Relaxed surfaces of NbGaSi (Cmcm)

Miller indices refer to the conventional cell with roughly a = 3.6 Å, b = 14.2 Å, c = 3.7 Å. A slab's termination, or an adsorbate's site, needn't be the most stable one. Unless it was free, the lattice is the bulk crystal's, which may come from another functional.

A (151) slab (8 Ga, 8 Nb and 8 Si atoms), relaxed in r2SCAN:
24
Lattice="5.1199 0 0 1.2268 9.5225 0 0 0 22.3705" pbc="T T F"
Ga 3.106 8.239 7.956
Nb 1.855 1.337 8.195
Si 4.382 1.728 8.199
Si 3.123 3.767 8.445
Nb 0.588 3.897 8.933
Ga 4.455 6.379 9.021
Ga 1.815 6.373 9.078
Nb 5.684 8.974 9.748
Si 3.086 9.441 10.257
Si 0.521 1.887 10.444
Nb 3.131 2.298 10.762
Ga 1.896 4.745 11.175
Ga 4.45 4.778 11.196
Nb 3.215 7.225 11.609
Si 5.826 7.635 11.926
Si 3.26 0.081 12.114
Nb 0.662 0.549 12.623
Ga 1.892 3.144 13.349
Ga 4.531 3.15 13.293
Nb 5.759 5.626 13.438
Si 3.223 5.755 13.926
Si 1.964 7.794 14.171
Nb 4.492 8.186 14.175
Ga 3.24 1.283 14.414

A (151) slab with O added as an adsorbate (8 Ga, 8 Nb, 1 O and 8 Si atoms), relaxed in r2SCAN with the first 13 atoms held:
25
Lattice="5.1199 0 0 1.2268 9.5225 0 0 0 22.3705" pbc="T T F"
Ga 3.106 8.239 6.706
Nb 1.855 1.337 6.945
Si 4.382 1.728 6.949
Si 3.123 3.767 7.195
Nb 0.588 3.897 7.683
Ga 1.815 6.373 7.828
Ga 4.455 6.379 7.771
Nb 5.684 8.974 8.498
Si 3.086 9.441 9.007
Si 0.521 1.887 9.194
Nb 3.131 2.298 9.512
Ga 1.896 4.745 9.925
Ga 4.45 4.778 9.946
Nb 3.218 7.22 10.401
Si 5.802 7.613 10.66
Si 3.252 0.083 10.875
Nb 0.645 0.585 11.38
Ga 1.834 3.121 12.112
Ga 4.464 3.16 12.066
Nb 5.717 5.663 12.217
Si 3.127 5.574 12.625
Si 1.932 7.872 12.802
Nb 4.444 8.164 12.982
Ga 3.203 1.267 13.189
O 4.243 6.181 13.754

A (151) slab with O added as an adsorbate (8 Ga, 8 Nb, 1 O and 8 Si atoms), relaxed in r2SCAN with the first 13 atoms held:
25
Lattice="5.1199 0 0 1.2268 9.5225 0 0 0 22.3705" pbc="T T F"
Ga 3.106 8.239 6.706
Nb 1.855 1.337 6.945
Si 4.382 1.728 6.949
Si 3.123 3.767 7.195
Nb 0.588 3.897 7.683
Ga 1.815 6.373 7.828
Ga 4.455 6.379 7.771
Nb 5.684 8.974 8.498
Si 3.086 9.441 9.007
Si 0.521 1.887 9.194
Nb 3.131 2.298 9.512
Ga 1.896 4.745 9.925
Ga 4.45 4.778 9.946
Nb 3.207 7.217 10.327
Si 5.804 7.616 10.674
Si 3.242 0.077 10.866
Nb 0.649 0.551 11.388
Ga 4.543 3.131 12.021
Ga 1.903 3.144 12.101
Nb 5.774 5.633 12.242
Si 3.241 5.702 12.56
Si 2.076 7.868 12.878
Nb 4.483 8.164 12.949
Ga 3.237 1.275 13.177
O 6.016 7.194 13.873

A (151) slab with O added as an adsorbate (8 Ga, 8 Nb, 1 O and 8 Si atoms), relaxed in r2SCAN with the first 13 atoms held:
25
Lattice="5.1199 0 0 1.2268 9.5225 0 0 0 22.3705" pbc="T T F"
Ga 3.106 8.239 6.706
Nb 1.855 1.337 6.945
Si 4.382 1.728 6.949
Si 3.123 3.767 7.195
Nb 0.588 3.897 7.683
Ga 1.815 6.373 7.828
Ga 4.455 6.379 7.771
Nb 5.684 8.974 8.498
Si 3.086 9.441 9.007
Si 0.521 1.887 9.194
Nb 3.131 2.298 9.512
Ga 1.896 4.745 9.925
Ga 4.45 4.778 9.946
Nb 3.213 7.235 10.446
Si 5.809 7.616 10.658
Si 3.268 0.08 10.872
Nb 0.662 0.55 11.378
Ga 4.555 3.141 12.009
Ga 1.905 3.124 12.074
Nb 5.745 5.638 12.207
Si 3.204 5.546 12.569
Si 1.88 7.81 13.005
Nb 4.48 8.224 13.03
Ga 3.289 1.313 13.156
O 3.009 7.964 14.251

A (151) slab with O added as an adsorbate (8 Ga, 8 Nb, 1 O and 8 Si atoms), relaxed in r2SCAN with the first 13 atoms held:
25
Lattice="5.1199 0 0 1.2268 9.5225 0 0 0 22.3705" pbc="T T F"
Ga 3.106 8.239 6.706
Nb 1.855 1.337 6.945
Si 4.382 1.728 6.949
Si 3.123 3.767 7.195
Nb 0.588 3.897 7.683
Ga 1.815 6.373 7.828
Ga 4.455 6.379 7.771
Nb 5.684 8.974 8.498
Si 3.086 9.441 9.007
Si 0.521 1.887 9.194
Nb 3.131 2.298 9.512
Ga 1.896 4.745 9.925
Ga 4.45 4.778 9.946
Nb 3.194 7.218 10.339
Si 5.789 7.609 10.659
Si 3.245 0.038 10.886
Nb 0.646 0.558 11.393
Ga 4.553 3.166 12.03
Ga 1.892 3.194 12.077
Nb 5.769 5.62 12.194
Si 3.24 5.784 12.677
Si 1.961 7.794 12.811
Ga 3.229 1.363 13.059
Nb 4.479 8.26 13.363
O 4.58 8.311 15.073
